Relaxed structures: Ba3Co on amorphous SiO2

The learned potential PET-MAD made the oxide and the electrode by melting and quenching. DFT then relaxed the atoms toward forces of 0.1 eV/Å.

A periodic stack of oxide and electrode (Ba18Co6O68Si34), relaxed in r2SCAN:
126
Lattice="10.5 0 0 0 10.5 0 0 0 26.0743" pbc="T T T"
O 5.811 8.872 0.081
O 5.337 1.851 0.299
Si 9.631 7.812 0.944
O 2.995 1.23 1.243
O 8.105 8.286 1.16
Si 6.711 9.06 1.414
O 0.023 9.022 1.498
O 6.77 0.174 1.695
O 10.17 6.495 1.71
Si 6.024 1.603 1.762
O 0.757 0.806 2.218
O 6.78 2.988 2.288
O 2.241 5.85 2.527
Si 2.256 1.232 2.679
O 6.062 8.312 2.661
Si 10.44 10.04 2.712
O 4.468 4.436 2.762
Si 0.647 5.923 2.873
O 4.901 1.796 2.971
O 0.061 4.451 3.18
O 8.954 10.449 3.233
Si 5.484 3.31 3.313
O 1.859 2.583 3.508
Si 3.495 5.503 3.53
O 2.966 0.179 3.676
O 4.41 6.786 3.863
O 0.632 9.449 4.045
Si 0.46 3.204 4.117
Si 5.814 7.545 4.053
O 9.632 2.259 4.225
O 0.555 6.852 4.192
Si 8.813 0.9 4.548
O 7.01 6.487 4.482
O 7.241 1.009 4.889
O 5.741 3.596 4.858
O 2.932 4.907 4.911
O 5.839 8.645 5.219
Si 3.232 10.372 5.255
O 0.76 3.672 5.644
Si 0.515 9.853 5.59
O 4.543 0.774 5.691
O 9.634 0.214 5.816
Si 0.285 6.919 5.77
O 3.208 8.894 5.766
Si 7.704 6.234 5.943
O 1.732 0.406 5.992
O 9.296 6.389 5.976
Si 6.125 0.865 6.085
Si 2.122 4.537 6.321
Si 6.057 3.819 6.449
O 7.462 4.701 6.442
O 0.419 8.447 6.399
O 1.36 6.069 6.63
Si 5.864 8.504 6.901
O 6.312 2.248 6.963
O 7.132 7.326 7.022
O 6.493 10.132 7.096
O 5.076 4.589 7.406
Ba 0.843 2.117 7.906
Ba 2.833 7.958 8.042
Ba 6.183 5.874 9.243
Ba 5.963 0.872 9.495
Co 5.248 8.922 11.107
Ba 8.476 8.556 11.967
Ba 2.769 10.396 11.975
Ba 8.851 2.258 12.177
Co 5.981 10.287 12.617
Ba 4.604 7.225 12.936
Ba 1.243 4.364 13.656
Ba 5.345 2.699 13.768
Co 7.579 0.319 13.931
Co 8.204 2.042 15.022
Ba 8.057 5.52 15.327
Ba 10.372 10.355 15.396
Co 9.872 3.275 15.647
Ba 5.894 9.912 15.975
Ba 2.111 7.116 16.709
Co 10.38 4.749 17.177
Ba 1.979 2.621 17.619
O 0.514 8.946 17.597
Ba 8.07 2.389 17.996
Si 0.357 9.59 19.042
O 0.288 0.735 19.056
Ba 10.064 5.957 19.197
O 6.985 8.327 19.4
Si 7.967 9.723 19.747
O 9.512 8.992 19.792
O 5.264 6.243 19.914
O 1.72 9.216 19.897
O 2.707 6.776 20.039
O 4.402 8.733 20.114
O 1.236 2.732 20.276
Si 5.749 7.78 20.27
O 3.393 4.237 20.426
Si 10.358 1.665 20.459
Si 3.883 5.769 20.638
Si 2.867 8.35 20.552
Si 2.109 3.635 21.269
O 7.608 9.86 21.454
O 0.36 0.663 21.69
O 1.258 4.941 21.796
O 6.179 7.759 21.843
O 4.054 6.076 22.231
O 2.758 8.337 22.17
Ba 7.351 1.875 22.279
O 2.596 2.803 22.557
Si 7.08 8.857 22.624
Si 10.434 0.371 23.246
O 10.253 6.463 23.228
Si 3.352 7.21 23.19
Si 1.011 5.438 23.352
O 8.236 8.099 23.437
O 0.125 9.236 23.498
O 8.966 0.848 23.599
O 6.113 9.716 23.637
O 2.201 6.369 23.949
Si 9.782 7.906 23.886
Si 1.871 2.633 24.02
O 1.023 1.27 24.115
O 0.982 4.028 24.197
O 4.271 7.949 24.278
Si 5.037 9.279 24.811
O 4.011 0.006 25.099
O 3.104 2.522 25.063
O 9.883 7.612 25.456
Si 3.829 1.389 25.962
